Relaxed structures: I-42d SiO2(001) on Fm-3m PbSe(100)

4 cells of SiO2(001) on 5 of PbSe(100), with [100] along [01-3]; the film is strained by −0.6% and −0.6% in the plane and +0.2% along its normal. The learned potential PET-MAD placed the film on the substrate, for up to three pairs of terminations. DFT then relaxed up to 6 Å on each side of the interface, with the rest of the substrate held and the rest of the film rigid, and the same atoms of each slab alone.

The interface (80 O, 40 Pb, 40 Se and 40 Si atoms), relaxed in r2SCAN+rVV10:
200
Lattice="4.3452 8.6904 0 -8.6904 4.3452 0 0 0 56" pbc="T T F"
Pb -2.178 2.171 7.189
Se -4.348 4.338 7.169
Se -0.002 4.338 7.169
Pb -6.523 6.516 7.189
Pb -2.178 6.516 7.189
Pb 2.167 6.516 7.189
Se -4.348 8.683 7.169
Se -0.003 8.683 7.169
Pb -2.178 10.861 7.189
Se -4.348 13.028 7.169
Se -2.177 2.169 10.074
Pb -4.349 4.345 10.066
Pb -0.003 4.345 10.066
Se -6.522 6.514 10.074
Se -2.177 6.514 10.074
Se 2.168 6.514 10.074
Pb -4.349 8.69 10.066
Pb -0.003 8.69 10.066
Pb 4.342 8.69 10.066
Se -2.177 10.859 10.074
Se 0 0 13.275
Pb -2.173 2.173 13.275
Se -4.345 4.345 13.275
Se 0 4.345 13.275
Pb -6.518 6.518 13.275
Pb -2.173 6.518 13.275
Pb 2.173 6.518 13.275
Se -4.345 8.69 13.275
Se 0 8.69 13.275
Pb -2.173 10.863 13.275
Pb 0 0 16.348
Se -2.173 2.173 16.348
Pb -4.345 4.345 16.348
Pb 0 4.345 16.348
Se -6.518 6.518 16.348
Se -2.173 6.518 16.348
Se 2.173 6.518 16.348
Pb -4.345 8.69 16.348
Pb 0 8.69 16.348
Se -2.173 10.863 16.348
Se 0 0 19.42
Pb -2.173 2.173 19.42
Se -4.345 4.345 19.42
Se 0 4.345 19.42
Pb -6.518 6.518 19.42
Pb -2.173 6.518 19.42
Pb 2.173 6.518 19.42
Se -4.345 8.69 19.42
Se 0 8.69 19.42
Pb -2.173 10.863 19.42
Pb 0 0 22.493
Se -2.173 2.173 22.493
Pb -4.345 4.345 22.493
Pb 0 4.345 22.493
Se -6.518 6.518 22.493
Se -2.173 6.518 22.493
Se 2.173 6.518 22.493
Pb -4.345 8.69 22.493
Pb 0 8.69 22.493
Se -2.173 10.863 22.493
Pb -2.108 6.513 25.438
Pb -2.218 2.098 25.54
Se -4.346 4.363 25.468
Pb 2.118 6.552 25.454
Se -0.022 8.648 25.483
Pb -6.564 6.493 25.58
Se -4.358 8.708 25.648
Se 4.324 8.661 25.631
Pb -2.135 10.858 25.615
Se -0.033 4.367 25.751
Se -2.377 1.95 28.425
Se -6.472 6.47 28.5
Pb -4.305 4.423 28.567
Pb -4.237 8.75 28.636
Se -2.126 10.959 28.606
Pb 0.026 0.25 28.997
Pb -0.058 3.88 29.029
Se -2.063 6.774 29.507
Se 2.176 5.962 29.805
Pb -0.088 9.886 30.222
O -0.084 1.935 30.631
O -4.345 3.502 30.743
Si -1.952 6.528 31.74
Si 2.406 4.896 31.778
O 1.573 3.51 31.911
Si 0.723 2.115 31.993
O -4.726 8.853 32.016
Si -3.648 3.861 32.136
O -2.584 5.086 32.117
O -0.382 6.495 32.143
O -7.05 5.139 32.323
O -2.882 2.473 32.559
O -2.538 7.739 32.67
O 1.992 5.927 32.977
O -0.288 2.282 33.247
O -4.734 4.257 33.257
Si -3.905 8.328 33.313
Si 0.499 6.299 33.484
Si -6.298 4.435 33.579
Si -1.808 2.183 33.736
O -2.478 11.653 33.985
O -4.64 7.106 34.059
O -0.038 5.033 34.305
O 0.433 7.625 34.402
O 2.325 9.407 34.355
O -3.786 9.517 34.392
O -2.047 3.354 34.831
O -6.443 5.41 34.867
Si -3.058 10.727 35.182
Si 1.349 8.58 35.334
Si -0.882 4.29 35.439
Si -5.286 6.42 35.365
O -3.936 11.73 36.105
O -4.216 5.55 36.196
O 0.508 9.642 36.207
O -2.032 9.972 36.174
O 0.069 3.309 36.282
O -5.949 7.562 36.289
O 2.187 7.646 36.332
O -1.567 5.418 36.353
Si 1.393 3.264 37.173
Si -2.952 5.437 37.173
Si 3.566 7.609 37.173
Si -0.779 9.782 37.173
O -3.013 4.108 38.086
O 1.452 4.592 38.088
O -7.358 6.281 38.086
O -2.893 6.764 38.088
O -0.84 8.454 38.086
O 3.625 8.937 38.088
O -5.185 10.626 38.086
O -0.72 11.11 38.088
Si 0.307 1.092 39.001
Si -4.038 3.264 39.001
Si 2.479 5.437 39.001
Si -1.866 7.61 39.001
O -0.537 2.118 39.916
O -3.193 2.238 39.914
O -4.882 4.291 39.916
O -7.538 4.411 39.914
O 1.636 6.463 39.916
O -1.02 6.583 39.914
O -2.709 8.636 39.916
O -5.366 8.756 39.914
Si -1.865 2.178 40.828
Si -6.211 4.35 40.828
Si 0.307 6.523 40.828
Si -4.038 8.696 40.828
O -1.807 3.506 41.743
O 0.246 5.195 41.742
O -6.152 5.678 41.743
O -4.099 7.367 41.742
O 0.366 7.851 41.743
O 2.419 9.54 41.742
O -3.979 10.023 41.743
O -1.926 11.713 41.742
Si -0.78 4.351 42.656
Si -5.125 6.523 42.656
Si 1.393 8.696 42.656
Si -2.952 10.868 42.656
O 0.099 3.344 43.561
O -1.61 5.329 43.623
O -4.246 5.517 43.561
O -5.955 7.501 43.623
O 2.272 7.689 43.561
O 0.563 9.674 43.623
O -2.073 9.862 43.561
O -3.782 11.847 43.623
Si 1.413 3.433 44.493
Si -2.932 5.606 44.493
Si 3.585 7.779 44.493
Si -0.76 9.951 44.493
O -0.602 0.555 45.132
O -4.947 2.728 45.132
O 1.571 4.901 45.132
O -2.774 7.073 45.132
O -3.102 4.53 45.686
O -7.447 6.703 45.686
O -0.929 8.876 45.686
O -5.274 11.048 45.686
Si 0.097 1.416 46.308
Si -4.248 3.589 46.308
Si 2.27 5.761 46.308
Si -2.075 7.934 46.308
O -1.092 2.271 46.997
O -5.437 4.444 46.997
O 1.081 6.616 46.997
O -3.265 8.789 46.997
O -3.602 2.627 47.428
O -7.947 4.799 47.428
O -1.429 6.972 47.428
O -5.775 9.145 47.428
Si -2.349 1.74 47.861
Si -6.694 3.913 47.861
Si -0.176 6.086 47.861
Si -4.521 8.258 47.861
O -0.212 4.869 48.756
O -4.558 7.042 48.756
O 1.96 9.214 48.756
O -2.385 11.387 48.756

The strained slab of I-42d SiO2(001) alone (80 O and 40 Si atoms), relaxed in r2SCAN+rVV10:
120
Lattice="4.3452 8.6904 0 -8.6904 4.3452 0 0 0 32" pbc="T T F"
O -4.851 3.724 6.986
O 1.631 5.862 7.023
O -2.783 5.284 7.942
O 3.706 7.469 7.938
Si -3.849 3.932 8.106
Si 2.659 6.099 8.116
O -2.854 2.672 8.555
Si -8.624 4.343 8.566
Si -2.094 6.511 8.569
O -5.019 9.194 8.554
O -0.557 1.424 8.816
O -2.735 7.926 8.825
O -7.151 4.167 9.044
O -0.62 6.349 9.045
Si -1.817 2.153 9.633
O -4.486 4.408 9.584
O 2.042 6.581 9.601
Si -3.99 8.669 9.636
Si -5.96 4.308 10.159
Si 0.563 6.483 10.166
O -1.378 3.423 10.532
O -3.545 9.938 10.531
O -4.412 7.465 10.635
O 2.111 9.636 10.632
O -6.304 5.658 10.987
O 0.214 7.832 10.993
O 0.442 5.197 11.126
O -1.73 11.715 11.123
Si -0.71 4.255 11.735
Si -5.208 6.59 11.726
Si 1.312 8.765 11.726
Si -2.88 10.773 11.735
O -1.729 5.208 12.554
O -4.271 5.615 12.611
O 2.247 7.788 12.612
O -3.902 11.724 12.555
O -0.005 3.204 12.727
O -5.992 7.617 12.682
O -2.176 9.722 12.726
O 0.526 9.792 12.682
Si 1.365 3.234 13.569
Si -2.981 5.407 13.569
Si 3.537 7.58 13.569
Si -0.808 9.752 13.569
O -3.041 4.079 14.482
O 1.424 4.562 14.483
O -7.387 6.251 14.482
O -2.921 6.735 14.483
O -0.869 8.424 14.482
O 3.596 8.907 14.483
O -5.214 10.596 14.482
O -0.749 11.08 14.483
Si 0.278 1.062 15.397
Si -4.067 3.235 15.397
Si 2.451 5.407 15.397
Si -1.895 7.58 15.397
O -0.565 2.088 16.311
O -3.222 2.208 16.31
O -4.911 4.261 16.311
O -7.567 4.381 16.31
O 1.607 6.433 16.311
O -1.049 6.553 16.31
O -2.738 8.606 16.311
O -5.394 8.726 16.31
Si -1.894 2.148 17.224
Si -6.239 4.321 17.224
Si 0.278 6.493 17.224
Si -4.067 8.666 17.224
O -1.835 3.476 18.139
O 0.217 5.165 18.137
O -6.18 5.648 18.139
O -4.128 7.338 18.137
O 0.337 7.821 18.139
O 2.39 9.51 18.137
O -4.008 9.993 18.139
O -1.955 11.683 18.137
Si -0.808 4.321 19.052
Si -5.154 6.494 19.052
Si 1.364 8.666 19.052
Si -2.981 10.839 19.052
O 0.071 3.314 19.957
O -1.638 5.299 20.018
O -4.274 5.487 19.957
O -5.984 7.471 20.018
O 2.243 7.659 19.957
O 0.534 9.644 20.018
O -2.102 9.832 19.957
O -3.811 11.817 20.018
Si 1.384 3.404 20.888
Si -2.961 5.576 20.888
Si 3.557 7.749 20.888
Si -0.789 9.921 20.888
O -0.63 0.525 21.528
O -4.976 2.698 21.528
O 1.542 4.871 21.528
O -2.803 7.043 21.528
O -3.131 4.501 22.082
O -7.476 6.673 22.082
O -0.958 8.846 22.082
O -5.303 11.018 22.082
Si 0.068 1.386 22.704
Si -4.277 3.559 22.704
Si 2.241 5.732 22.704
Si -2.104 7.904 22.704
O -1.121 2.241 23.393
O -5.466 4.414 23.393
O 1.052 6.586 23.393
O -3.293 8.759 23.393
O -3.631 2.597 23.824
O -7.976 4.77 23.824
O -1.458 6.942 23.824
O -5.803 9.115 23.824
Si -2.377 1.711 24.257
Si -6.723 3.883 24.257
Si -0.205 6.056 24.257
Si -4.55 8.229 24.257
O -0.241 4.84 25.152
O -4.586 7.012 25.152
O 1.932 9.185 25.152
O -2.414 11.357 25.152
